Relaxed structures from a DFT study of NbCl5 adsorbed on bare C54-TiSi2(001)

They can include metastable forms and reference structures, such as a clean host or a free molecule. Learned potentials proposed many of the starting structures, and made any amorphous part.

A slab (5 Cl, 1 Nb, 64 Si and 32 Ti atoms), relaxed in r2SCAN+rVV10 with the first 48 atoms held:
102
Lattice="12.5473 0 0 -1.763 12.492 0 0 0 27" pbc="T T F"
Si 4.962 0.254 5
Ti 2.242 0.781 5
Si 12.07 1.307 5
Si 9.447 1.816 5
Ti 6.727 2.342 5
Si 4.008 2.869 5
Si 1.384 3.377 5
Ti 11.212 3.904 5
Si 8.493 4.43 5
Si 5.869 4.939 5
Ti 3.15 5.465 5
Si 0.43 5.992 5
Si 10.354 6.5 5
Ti 7.635 7.027 5
Si 4.915 7.553 5
Si 2.292 8.062 5
Ti -0.428 8.588 5
Si 9.4 9.115 5
Si 6.776 9.623 5
Ti 4.057 10.15 5
Si 1.337 10.676 5
Si -1.286 11.184 5
Ti 8.542 11.711 5
Si 5.822 12.238 5
Ti 0 0 7.127
Si 9.828 0.527 7.127
Si 7.204 1.035 7.127
Ti 4.485 1.562 7.127
Si 1.765 2.088 7.127
Si 11.689 2.596 7.127
Ti 8.97 3.123 7.127
Si 6.25 3.65 7.127
Si 3.627 4.158 7.127
Ti 0.907 4.684 7.127
Si 10.735 5.211 7.127
Si 8.112 5.719 7.127
Ti 5.392 6.246 7.127
Si 2.673 6.773 7.127
Si 0.049 7.281 7.127
Ti 9.877 7.808 7.127
Si 7.157 8.334 7.127
Si 4.534 8.842 7.127
Ti 1.815 9.369 7.127
Si -0.905 9.896 7.127
Si 9.019 10.404 7.127
Ti 6.299 10.931 7.127
Si 3.58 11.457 7.127
Si 0.956 11.965 7.127
Ti 10.758 1.562 9.24
Si 1.819 5.735 9.24
Ti 3.603 7.808 9.245
Si 5.388 9.88 9.241
Si 3.582 0.513 9.279
Si 0.914 1.057 9.272
Si 8.054 2.067 9.272
Si 5.387 2.611 9.279
Ti 2.699 3.131 9.319
Si -0.005 3.612 9.288
Si 9.919 4.095 9.29
Ti 7.199 4.69 9.289
Si 4.472 5.224 9.308
Ti 11.654 6.238 9.334
Si 8.964 6.757 9.262
Si 6.314 7.283 9.256
Si 0.893 8.332 9.256
Si 10.79 8.858 9.262
Ti 8.1 9.377 9.334
Si 2.734 10.391 9.308
Ti 0.008 10.926 9.29
Si 9.835 11.52 9.29
Si 7.212 12.004 9.288
Ti 4.507 12.485 9.319
Si 7.706 3.28 11.321
Si 2.2 4.616 11.319
Si 5.005 10.999 11.32
Si -0.5 12.337 11.32
Si 5.788 1.415 11.374
Si 3.179 1.709 11.374
Si -0.373 4.786 11.382
Ti 9.466 5.416 11.367
Si 6.626 6.117 11.352
Si 4.053 6.56 11.424
Ti 1.337 7.023 11.395
Si 11.142 7.736 11.395
Si 8.611 7.878 11.394
Ti 5.869 8.592 11.395
Si 3.152 9.056 11.425
Si 0.579 9.498 11.351
Ti 10.288 10.199 11.366
Si 7.578 10.83 11.382
Si 11.181 0.358 11.46
Si 10.335 2.763 11.461
Ti 4.935 3.869 11.482
Ti 2.271 11.747 11.483
Ti 8.446 0.799 11.555
Ti 0.523 2.325 11.555
Nb 4.483 1.563 13.563
Cl 7.096 0.865 13.76
Cl 1.876 2.26 13.76
Cl 5.007 3.956 13.845
Cl 2.194 11.663 13.846
Cl 4.485 1.563 15.974

A slab (5 Cl, 1 Nb, 64 Si and 32 Ti atoms), relaxed in r2SCAN+rVV10 with the first 48 atoms held:
102
Lattice="12.5473 0 0 -1.763 12.492 0 0 0 27" pbc="T T F"
Si 4.962 0.254 5
Ti 2.242 0.781 5
Si 12.07 1.307 5
Si 9.447 1.816 5
Ti 6.727 2.342 5
Si 4.008 2.869 5
Si 1.384 3.377 5
Ti 11.212 3.904 5
Si 8.493 4.43 5
Si 5.869 4.939 5
Ti 3.15 5.465 5
Si 0.43 5.992 5
Si 10.354 6.5 5
Ti 7.635 7.027 5
Si 4.915 7.553 5
Si 2.292 8.062 5
Ti -0.428 8.588 5
Si 9.4 9.115 5
Si 6.776 9.623 5
Ti 4.057 10.15 5
Si 1.337 10.676 5
Si -1.286 11.184 5
Ti 8.542 11.711 5
Si 5.822 12.238 5
Ti 0 0 7.127
Si 9.828 0.527 7.127
Si 7.204 1.035 7.127
Ti 4.485 1.562 7.127
Si 1.765 2.088 7.127
Si 11.689 2.596 7.127
Ti 8.97 3.123 7.127
Si 6.25 3.65 7.127
Si 3.627 4.158 7.127
Ti 0.907 4.684 7.127
Si 10.735 5.211 7.127
Si 8.112 5.719 7.127
Ti 5.392 6.246 7.127
Si 2.673 6.773 7.127
Si 0.049 7.281 7.127
Ti 9.877 7.808 7.127
Si 7.157 8.334 7.127
Si 4.534 8.842 7.127
Ti 1.815 9.369 7.127
Si -0.905 9.896 7.127
Si 9.019 10.404 7.127
Ti 6.299 10.931 7.127
Si 3.58 11.457 7.127
Si 0.956 11.965 7.127
Ti 2.696 3.123 9.239
Si 6.304 7.296 9.241
Ti 8.088 9.369 9.244
Si 9.872 11.442 9.241
Si 3.535 0.589 9.29
Si 0.912 1.073 9.289
Ti 10.755 1.554 9.32
Si 8.068 2.074 9.279
Si 5.4 2.617 9.272
Si -0.008 3.628 9.272
Si 9.872 4.172 9.279
Ti 7.184 4.692 9.32
Si 4.479 5.174 9.289
Si 1.856 5.657 9.29
Ti -0.864 6.252 9.289
Si 8.958 6.786 9.309
Ti 3.592 7.799 9.334
Si 0.901 8.318 9.262
Si 10.799 8.845 9.257
Si 5.378 9.893 9.256
Si 2.728 10.42 9.262
Ti 0.037 10.939 9.334
Si 7.219 11.952 9.309
Ti 4.493 12.486 9.289
Si 11.254 0.069 11.32
Si 5.75 1.405 11.32
Si -0.357 4.84 11.32
Si 6.685 6.177 11.32
Si 10.273 2.976 11.375
Si 7.666 3.27 11.375
Si 4.112 6.347 11.383
Ti 1.402 6.977 11.367
Si 11.109 7.679 11.351
Si 8.536 8.125 11.427
Ti 5.821 8.584 11.396
Si 3.079 9.296 11.394
Si 0.548 9.441 11.394
Ti 10.355 10.154 11.396
Si 7.639 10.613 11.427
Si 5.064 11.059 11.351
Ti 2.226 11.761 11.367
Si -0.483 12.392 11.383
Ti 8.519 0.815 11.484
Si 3.119 1.92 11.459
Si 2.272 4.325 11.459
Ti 9.42 5.431 11.483
Ti 0.384 2.361 11.555
Ti 5.007 3.885 11.554
Nb 8.97 3.123 13.563
Cl 8.447 0.73 13.846
Cl 11.582 2.427 13.759
Cl 6.363 3.817 13.761
Cl 9.497 5.515 13.845
Cl 8.968 3.123 15.974

A slab (5 Cl, 1 Nb, 64 Si and 32 Ti atoms), relaxed in r2SCAN+rVV10 with the first 48 atoms held:
102
Lattice="12.5473 0 0 -1.763 12.492 0 0 0 27" pbc="T T F"
Si 4.962 0.254 5
Ti 2.242 0.781 5
Si 12.07 1.307 5
Si 9.447 1.816 5
Ti 6.727 2.342 5
Si 4.008 2.869 5
Si 1.384 3.377 5
Ti 11.212 3.904 5
Si 8.493 4.43 5
Si 5.869 4.939 5
Ti 3.15 5.465 5
Si 0.43 5.992 5
Si 10.354 6.5 5
Ti 7.635 7.027 5
Si 4.915 7.553 5
Si 2.292 8.062 5
Ti -0.428 8.588 5
Si 9.4 9.115 5
Si 6.776 9.623 5
Ti 4.057 10.15 5
Si 1.337 10.676 5
Si -1.286 11.184 5
Ti 8.542 11.711 5
Si 5.822 12.238 5
Ti 0 0 7.127
Si 9.828 0.527 7.127
Si 7.204 1.035 7.127
Ti 4.485 1.562 7.127
Si 1.765 2.088 7.127
Si 11.689 2.596 7.127
Ti 8.97 3.123 7.127
Si 6.25 3.65 7.127
Si 3.627 4.158 7.127
Ti 0.907 4.684 7.127
Si 10.735 5.211 7.127
Si 8.112 5.719 7.127
Ti 5.392 6.246 7.127
Si 2.673 6.773 7.127
Si 0.049 7.281 7.127
Ti 9.877 7.808 7.127
Si 7.157 8.334 7.127
Si 4.534 8.842 7.127
Ti 1.815 9.369 7.127
Si -0.905 9.896 7.127
Si 9.019 10.404 7.127
Ti 6.299 10.931 7.127
Si 3.58 11.457 7.127
Si 0.956 11.965 7.127
Ti 10.758 1.562 9.239
Si 1.821 5.735 9.241
Ti 3.604 7.807 9.244
Si 5.387 9.879 9.241
Si 3.584 0.511 9.278
Si 0.915 1.057 9.272
Si 8.054 2.067 9.272
Si 5.387 2.611 9.279
Ti 2.7 3.13 9.32
Si -0.007 3.612 9.289
Si 9.918 4.095 9.29
Ti 7.198 4.69 9.289
Si 4.473 5.226 9.309
Ti 11.655 6.237 9.334
Si 8.964 6.756 9.262
Si 6.315 7.282 9.257
Si 0.892 8.331 9.256
Si 10.79 8.858 9.262
Ti 8.1 9.377 9.334
Si 2.735 10.389 9.309
Ti 0.009 10.924 9.289
Si 9.836 11.52 9.29
Si 7.212 12.003 9.288
Ti 4.507 12.484 9.32
Si 7.705 3.28 11.32
Si 2.199 4.616 11.32
Si 5.009 11 11.32
Si -0.499 12.335 11.32
Si 5.789 1.414 11.375
Si 3.181 1.707 11.374
Si -0.372 4.786 11.383
Ti 9.467 5.415 11.368
Si 6.625 6.115 11.353
Si 4.05 6.564 11.428
Ti 1.335 7.021 11.396
Si 11.143 7.736 11.395
Si 8.612 7.879 11.394
Ti 5.871 8.592 11.396
Si 3.155 9.05 11.427
Si 0.579 9.496 11.351
Ti 10.288 10.199 11.368
Si 7.581 10.831 11.382
Si 11.182 0.36 11.46
Si 10.338 2.763 11.459
Ti 4.934 3.869 11.484
Ti 2.272 11.744 11.483
Ti 8.448 0.8 11.554
Ti 0.524 2.324 11.556
Nb 4.485 1.558 13.563
Cl 7.094 0.862 13.758
Cl 1.874 2.254 13.76
Cl 4.999 3.953 13.846
Cl 2.197 11.658 13.845
Cl 4.487 1.557 15.973

A slab (5 Cl, 1 Nb, 64 Si and 32 Ti atoms), relaxed in r2SCAN+rVV10 with the first 48 atoms held:
102
Lattice="12.5473 0 0 -1.763 12.492 0 0 0 27" pbc="T T F"
Si 4.962 0.254 5
Ti 2.242 0.781 5
Si 12.07 1.307 5
Si 9.447 1.816 5
Ti 6.727 2.342 5
Si 4.008 2.869 5
Si 1.384 3.377 5
Ti 11.212 3.904 5
Si 8.493 4.43 5
Si 5.869 4.939 5
Ti 3.15 5.465 5
Si 0.43 5.992 5
Si 10.354 6.5 5
Ti 7.635 7.027 5
Si 4.915 7.553 5
Si 2.292 8.062 5
Ti -0.428 8.588 5
Si 9.4 9.115 5
Si 6.776 9.623 5
Ti 4.057 10.15 5
Si 1.337 10.676 5
Si -1.286 11.184 5
Ti 8.542 11.711 5
Si 5.822 12.238 5
Ti 0 0 7.127
Si 9.828 0.527 7.127
Si 7.204 1.035 7.127
Ti 4.485 1.562 7.127
Si 1.765 2.088 7.127
Si 11.689 2.596 7.127
Ti 8.97 3.123 7.127
Si 6.25 3.65 7.127
Si 3.627 4.158 7.127
Ti 0.907 4.684 7.127
Si 10.735 5.211 7.127
Si 8.112 5.719 7.127
Ti 5.392 6.246 7.127
Si 2.673 6.773 7.127
Si 0.049 7.281 7.127
Ti 9.877 7.808 7.127
Si 7.157 8.334 7.127
Si 4.534 8.842 7.127
Ti 1.815 9.369 7.127
Si -0.905 9.896 7.127
Si 9.019 10.404 7.127
Ti 6.299 10.931 7.127
Si 3.58 11.457 7.127
Si 0.956 11.965 7.127
Si 8.067 2.059 9.244
Ti 8.073 9.373 9.241
Ti 0.013 10.93 9.236
Si 9.865 11.427 9.242
Ti 4.539 12.475 9.216
Si 3.559 0.507 9.294
Si 0.943 1.035 9.286
Ti 10.756 1.561 9.338
Si 5.413 2.556 9.316
Ti 2.693 3.14 9.266
Si -0.009 3.639 9.305
Si 9.898 4.167 9.258
Si 4.48 5.17 9.286
Si 1.841 5.697 9.33
Ti 11.662 6.25 9.305
Si 8.936 6.827 9.278
Si 6.292 7.304 9.259
Ti 3.599 7.815 9.347
Si 0.893 8.336 9.306
Si 10.811 8.848 9.251
Si 5.346 9.931 9.285
Si 2.714 10.469 9.273
Si 7.251 11.922 9.28
Ti 7.198 4.681 9.352
Si 11.301 0.072 11.342
Si 3.144 1.841 11.316
Si 11.1 7.653 11.343
Si -0.44 12.251 11.331
Ti 8.585 0.741 11.377
Si 5.874 1.182 11.381
Si 10.253 3.084 11.389
Si 7.698 3.15 11.358
Si -0.259 4.868 11.382
Ti 9.377 5.513 11.357
Si 6.656 6.194 11.385
Si 4.077 6.292 11.372
Si 8.503 8.149 11.436
Ti 5.774 8.617 11.397
Si 3.079 9.351 11.359
Si 0.497 9.61 11.378
Ti 10.363 10.145 11.401
Si 7.626 10.581 11.438
Si 5 11.248 11.411
Ti 0.505 2.312 11.567
Ti 4.964 3.801 11.567
Si 2.324 4.293 11.619
Ti 1.385 7.035 11.581
Ti 2.225 11.802 11.595
Nb 2.84 2.754 13.69
Cl 1.337 7.322 13.808
Cl 0.516 1.927 13.944
Cl 5.203 3.443 13.945
Cl 3.599 0.312 13.965
Cl 2.275 4.482 15.117

A slab (5 Cl, 1 Nb, 64 Si and 32 Ti atoms), relaxed in rev-vdW-DF2 with the first 48 atoms held:
102
Lattice="12.6175 0 0 -1.7729 12.5619 0 0 0 27.1512" pbc="T T F"
Si 4.99 0.255 5.028
Ti 2.255 0.785 5.028
Si 12.138 1.314 5.028
Si 9.5 1.826 5.028
Ti 6.765 2.355 5.028
Si 4.03 2.885 5.028
Si 1.392 3.396 5.028
Ti 11.275 3.926 5.028
Si 8.541 4.455 5.028
Si 5.902 4.967 5.028
Ti 3.168 5.496 5.028
Si 0.432 6.026 5.028
Si 10.412 6.536 5.028
Ti 7.678 7.066 5.028
Si 4.942 7.595 5.028
Si 2.305 8.107 5.028
Ti -0.43 8.636 5.028
Si 9.453 9.166 5.028
Si 6.814 9.677 5.028
Ti 4.08 10.207 5.028
Si 1.344 10.736 5.028
Si -1.293 11.247 5.028
Ti 8.59 11.777 5.028
Si 5.855 12.306 5.028
Ti 0 0 7.167
Si 9.883 0.53 7.167
Si 7.244 1.041 7.167
Ti 4.51 1.571 7.167
Si 1.775 2.1 7.167
Si 11.755 2.611 7.167
Ti 9.02 3.141 7.167
Si 6.285 3.67 7.167
Si 3.647 4.181 7.167
Ti 0.912 4.71 7.167
Si 10.795 5.24 7.167
Si 8.157 5.751 7.167
Ti 5.422 6.281 7.167
Si 2.688 6.811 7.167
Si 0.049 7.322 7.167
Ti 9.932 7.852 7.167
Si 7.197 8.381 7.167
Si 4.559 8.892 7.167
Ti 1.825 9.421 7.167
Si -0.91 9.951 7.167
Si 9.069 10.462 7.167
Ti 6.334 10.992 7.167
Si 3.6 11.521 7.167
Si 0.961 12.032 7.167
Si 3.56 0.587 9.335
Si 0.915 1.07 9.345
Si 8.12 2.091 9.325
Si 5.42 2.628 9.325
Ti 2.711 3.141 9.294
Si 0.003 3.653 9.325
Si 9.92 4.19 9.325
Si 4.507 5.211 9.345
Si 1.862 5.695 9.335
Ti -0.867 6.286 9.338
Si 6.332 7.33 9.294
Si 0.912 8.369 9.313
Si 10.851 8.89 9.308
Ti 8.133 9.421 9.308
Si 5.416 9.953 9.308
Si 2.738 10.474 9.314
Si 9.935 11.513 9.294
Ti 4.516 12.557 9.338
Ti 10.821 1.563 9.366
Ti 7.219 4.718 9.366
Si 9.019 6.813 9.352
Ti 3.614 7.843 9.379
Ti 0.036 11 9.379
Si 7.248 12.03 9.352
Si 11.313 0.081 11.393
Si 5.797 1.41 11.388
Si 10.334 2.973 11.433
Si 7.706 3.308 11.433
Si -0.375 4.871 11.388
Si 6.727 6.199 11.393
Ti 1.402 7.023 11.422
Si 11.19 7.715 11.424
Ti 5.867 8.635 11.442
Ti 10.4 10.208 11.442
Si 5.077 11.128 11.424
Ti 2.247 11.82 11.422
Ti 8.56 0.831 11.53
Si 3.154 1.905 11.513
Si 2.268 4.376 11.513
Ti 9.48 5.451 11.53
Si 4.134 6.404 11.456
Si 8.609 8.118 11.476
Si 3.103 9.325 11.457
Si 0.546 9.518 11.457
Si 7.658 10.725 11.476
Si -0.484 12.439 11.456
Ti 0.388 2.373 11.597
Ti 5.034 3.908 11.597
Nb 9.02 3.141 13.622
Cl 11.626 2.431 13.805
Cl 6.414 3.85 13.805
Cl 8.472 0.746 13.896
Cl 9.568 5.535 13.896
Cl 9.02 3.141 16.033

A slab (5 Cl, 1 Nb, 64 Si and 32 Ti atoms), relaxed in vdW-DF2 with the first 48 atoms held:
102
Lattice="12.8861 0 0 -1.8106 12.8293 0 0 0 27.729" pbc="T T F"
Si 5.096 0.261 5.135
Ti 2.303 0.802 5.135
Si 12.396 1.342 5.135
Si 9.702 1.865 5.135
Ti 6.909 2.405 5.135
Si 4.116 2.946 5.135
Si 1.421 3.468 5.135
Ti 11.515 4.009 5.135
Si 8.722 4.55 5.135
Si 6.028 5.072 5.135
Ti 3.235 5.613 5.135
Si 0.442 6.154 5.135
Si 10.634 6.676 5.135
Ti 7.841 7.217 5.135
Si 5.048 7.757 5.135
Si 2.354 8.28 5.135
Ti -0.44 8.82 5.135
Si 9.654 9.361 5.135
Si 6.959 9.883 5.135
Ti 4.166 10.424 5.135
Si 1.373 10.964 5.135
Si -1.321 11.486 5.135
Ti 8.773 12.027 5.135
Si 5.979 12.568 5.135
Ti 0 0 7.319
Si 10.093 0.541 7.319
Si 7.399 1.063 7.319
Ti 4.606 1.604 7.319
Si 1.813 2.144 7.319
Si 12.005 2.666 7.319
Ti 9.212 3.207 7.319
Si 6.419 3.749 7.319
Si 3.725 4.27 7.319
Ti 0.931 4.811 7.319
Si 11.025 5.352 7.319
Si 8.331 5.873 7.319
Ti 5.538 6.415 7.319
Si 2.745 6.956 7.319
Si 0.05 7.478 7.319
Ti 10.144 8.019 7.319
Si 7.35 8.559 7.319
Si 4.656 9.081 7.319
Ti 1.864 9.622 7.319
Si -0.929 10.163 7.319
Si 9.262 10.685 7.319
Ti 6.469 11.226 7.319
Si 3.677 11.766 7.319
Si 0.982 12.288 7.319
Ti 6.412 0.009 9.546
Si 3.623 0.628 9.509
Si 0.94 1.092 9.545
Si 8.295 2.15 9.514
Si 5.526 2.695 9.516
Ti 2.769 3.208 9.473
Si 0.012 3.719 9.515
Si 10.127 4.265 9.515
Si 4.596 5.323 9.545
Si 1.914 5.787 9.508
Ti -0.875 6.406 9.546
Si 9.229 6.93 9.518
Si 6.455 7.468 9.467
Si 0.949 8.543 9.507
Si 11.079 9.055 9.483
Ti 8.306 9.623 9.521
Si 5.534 10.19 9.483
Si 2.778 10.702 9.508
Si 10.158 11.777 9.467
Si 7.384 12.315 9.518
Ti 11.05 1.593 9.562
Ti 7.372 4.823 9.562
Ti 3.691 8.027 9.599
Ti 0.036 11.217 9.598
Si 11.595 0.047 11.617
Si 5.878 1.483 11.604
Si 7.888 3.365 11.65
Si -0.344 4.93 11.602
Si 6.831 6.369 11.618
Ti 1.466 7.127 11.593
Si 8.814 8.152 11.644
Ti 6.016 8.835 11.589
Ti 10.594 10.41 11.588
Si 7.798 11.092 11.644
Ti 2.257 12.118 11.594
Ti 8.731 0.853 11.732
Si 10.531 3.048 11.651
Ti 9.69 5.562 11.732
Si 4.254 6.529 11.687
Si 11.391 7.922 11.662
Si 0.565 9.603 11.718
Si 3.158 9.641 11.717
Si 5.224 11.323 11.662
Si -0.526 12.715 11.686
Si 3.223 2.064 11.841
Ti 0.364 2.394 11.834
Ti 5.174 4.019 11.834
Si 2.311 4.356 11.84
Nb 9.209 3.208 13.896
Cl 11.959 2.441 14.12
Cl 6.473 3.975 14.123
Cl 8.645 0.753 14.163
Cl 9.781 5.661 14.162
Cl 9.215 3.207 16.351

A slab (5 Cl, 1 Nb, 64 Si and 32 Ti atoms), relaxed in optB88-vdW with the first 48 atoms held:
102
Lattice="12.6778 0 0 -1.7814 12.6219 0 0 0 27.2808" pbc="T T F"
Si 5.014 0.257 5.052
Ti 2.265 0.789 5.052
Si 12.195 1.321 5.052
Si 9.545 1.835 5.052
Ti 6.797 2.366 5.052
Si 4.05 2.899 5.052
Si 1.398 3.412 5.052
Ti 11.329 3.945 5.052
Si 8.581 4.476 5.052
Si 5.93 4.99 5.052
Ti 3.183 5.522 5.052
Si 0.434 6.054 5.052
Si 10.462 6.568 5.052
Ti 7.714 7.1 5.052
Si 4.966 7.632 5.052
Si 2.316 8.146 5.052
Ti -0.433 8.677 5.052
Si 9.498 9.21 5.052
Si 6.847 9.723 5.052
Ti 4.099 10.256 5.052
Si 1.351 10.787 5.052
Si -1.299 11.3 5.052
Ti 8.631 11.833 5.052
Si 5.883 12.365 5.052
Ti 0 0 7.201
Si 9.93 0.532 7.201
Si 7.279 1.046 7.201
Ti 4.532 1.578 7.201
Si 1.783 2.11 7.201
Si 11.811 2.623 7.201
Ti 9.063 3.156 7.201
Si 6.315 3.688 7.201
Si 3.665 4.201 7.201
Ti 0.916 4.733 7.201
Si 10.847 5.265 7.201
Si 8.196 5.779 7.201
Ti 5.448 6.311 7.201
Si 2.701 6.843 7.201
Si 0.049 7.357 7.201
Ti 9.98 7.889 7.201
Si 7.231 8.421 7.201
Si 4.581 8.934 7.201
Ti 1.834 9.466 7.201
Si -0.914 9.999 7.201
Si 9.113 10.512 7.201
Ti 6.364 11.045 7.201
Si 3.617 11.576 7.201
Si 0.966 12.089 7.201
Ti 2.724 3.156 9.327
Si 6.357 7.358 9.332
Si 10.9 8.927 9.344
Si 5.445 10.006 9.344
Si 9.987 11.575 9.332
Ti 6.314 -0.001 9.384
Si 3.574 0.602 9.376
Si 0.918 1.079 9.386
Ti 10.872 1.569 9.407
Si 8.159 2.107 9.364
Si 5.443 2.644 9.365
Si 0.005 3.667 9.365
Si 9.967 4.204 9.364
Ti 7.254 4.742 9.407
Si 4.53 5.232 9.386
Si 1.874 5.71 9.376
Ti -0.866 6.312 9.384
Si 9.07 6.832 9.383
Ti 3.631 7.884 9.432
Si 0.924 8.405 9.353
Ti 8.172 9.466 9.36
Si 2.743 10.527 9.353
Ti 0.036 11.049 9.432
Si 7.275 12.101 9.383
Si 11.38 0.073 11.441
Si 5.813 1.43 11.43
Si -0.365 4.881 11.43
Si 6.747 6.238 11.441
Ti 1.419 7.044 11.45
Ti 2.248 11.889 11.45
Si 10.382 2.99 11.476
Si 7.744 3.322 11.476
Si 4.159 6.42 11.5
Si 11.239 7.768 11.473
Si 8.667 8.096 11.499
Ti 5.903 8.681 11.464
Si 3.114 9.406 11.511
Si 0.553 9.527 11.511
Ti 10.442 10.252 11.464
Si 7.678 10.836 11.499
Si 5.106 11.165 11.473
Si -0.492 12.513 11.5
Ti 8.596 0.839 11.567
Si 3.162 1.954 11.586
Ti 0.38 2.38 11.648
Ti 5.068 3.931 11.648
Si 2.286 4.357 11.586
Ti 9.53 5.472 11.567
Nb 9.063 3.156 13.669
Cl 8.505 0.754 13.943
Cl 11.684 2.433 13.866
Cl 6.443 3.878 13.866
Cl 9.621 5.557 13.943
Cl 9.064 3.155 16.087

The free adsorbate (5 Cl and 1 Nb atoms), relaxed in optB88-vdW:
6
pbc="F F F"
Nb -0.001 -0.001 0.002
Cl 2.237 0.358 -0.291
Cl -1.493 0.761 -1.552
Cl -0.746 -1.122 1.848
Cl -0.171 2.024 1.154
Cl 0.175 -2.02 -1.16

A slab (64 Si and 32 Ti atoms), relaxed in vdW-DF2 with the first 48 atoms held:
96
Lattice="12.8861 0 0 -1.8106 12.8293 0 0 0 27.729" pbc="T T F"
Si 5.096 0.261 5.135
Ti 2.303 0.802 5.135
Si 12.396 1.342 5.135
Si 9.702 1.865 5.135
Ti 6.909 2.405 5.135
Si 4.116 2.946 5.135
Si 1.421 3.468 5.135
Ti 11.515 4.009 5.135
Si 8.722 4.55 5.135
Si 6.028 5.072 5.135
Ti 3.235 5.613 5.135
Si 0.442 6.154 5.135
Si 10.634 6.676 5.135
Ti 7.841 7.217 5.135
Si 5.048 7.757 5.135
Si 2.354 8.28 5.135
Ti -0.44 8.82 5.135
Si 9.654 9.361 5.135
Si 6.959 9.883 5.135
Ti 4.166 10.424 5.135
Si 1.373 10.964 5.135
Si -1.321 11.486 5.135
Ti 8.773 12.027 5.135
Si 5.979 12.568 5.135
Ti 0 0 7.319
Si 10.093 0.541 7.319
Si 7.399 1.063 7.319
Ti 4.606 1.604 7.319
Si 1.813 2.144 7.319
Si 12.005 2.666 7.319
Ti 9.212 3.207 7.319
Si 6.419 3.749 7.319
Si 3.725 4.27 7.319
Ti 0.931 4.811 7.319
Si 11.025 5.352 7.319
Si 8.331 5.873 7.319
Ti 5.538 6.415 7.319
Si 2.745 6.956 7.319
Si 0.05 7.478 7.319
Ti 10.144 8.019 7.319
Si 7.35 8.559 7.319
Si 4.656 9.081 7.319
Ti 1.864 9.622 7.319
Si -0.929 10.163 7.319
Si 9.262 10.685 7.319
Ti 6.469 11.226 7.319
Si 3.677 11.766 7.319
Si 0.982 12.288 7.319
Ti 6.438 0.021 9.539
Si 3.607 0.572 9.494
Si 5.595 2.641 9.523
Si 10.147 4.254 9.47
Si 4.58 5.382 9.5
Si 1.885 5.812 9.533
Ti 11.965 6.4 9.546
Si 9.198 6.993 9.465
Si 6.489 7.489 9.481
Si 0.927 8.546 9.481
Si 11.086 9.05 9.478
Ti 8.306 9.615 9.502
Si 5.498 10.259 9.511
Si 2.816 10.692 9.5
Si 10.161 11.76 9.475
Si 7.408 12.27 9.478
Si 0.977 1.05 9.568
Ti 11.027 1.599 9.565
Si 8.188 2.144 9.555
Si 0.027 3.757 9.557
Ti 7.387 4.816 9.578
Ti 3.714 8.036 9.569
Ti 0.033 11.192 9.554
Ti 2.805 3.197 9.678
Ti 9.616 5.631 11.531
Ti 9.002 0.825 11.612
Si 4.659 1.542 11.631
Ti 5.174 4.072 11.637
Ti 1.316 7.178 11.585
Si 11.42 7.881 11.641
Ti 6 8.898 11.564
Ti 10.56 10.375 11.584
Si 7.851 11.04 11.634
Ti 2.076 11.922 11.619
Si 11.659 0.033 11.681
Ti 0.292 2.327 11.69
Si 10.396 3.207 11.699
Si -0.472 4.893 11.704
Si 6.976 6.42 11.701
Si 4.485 6.63 11.666
Si 8.81 8.188 11.667
Si 0.509 9.637 11.696
Si 3.153 9.551 11.676
Si 5.391 11.539 11.729
Si 7.855 3.201 11.774
Si -0.555 12.646 11.755
Si 2.658 5.086 12.09
Si 2.776 2.82 12.505
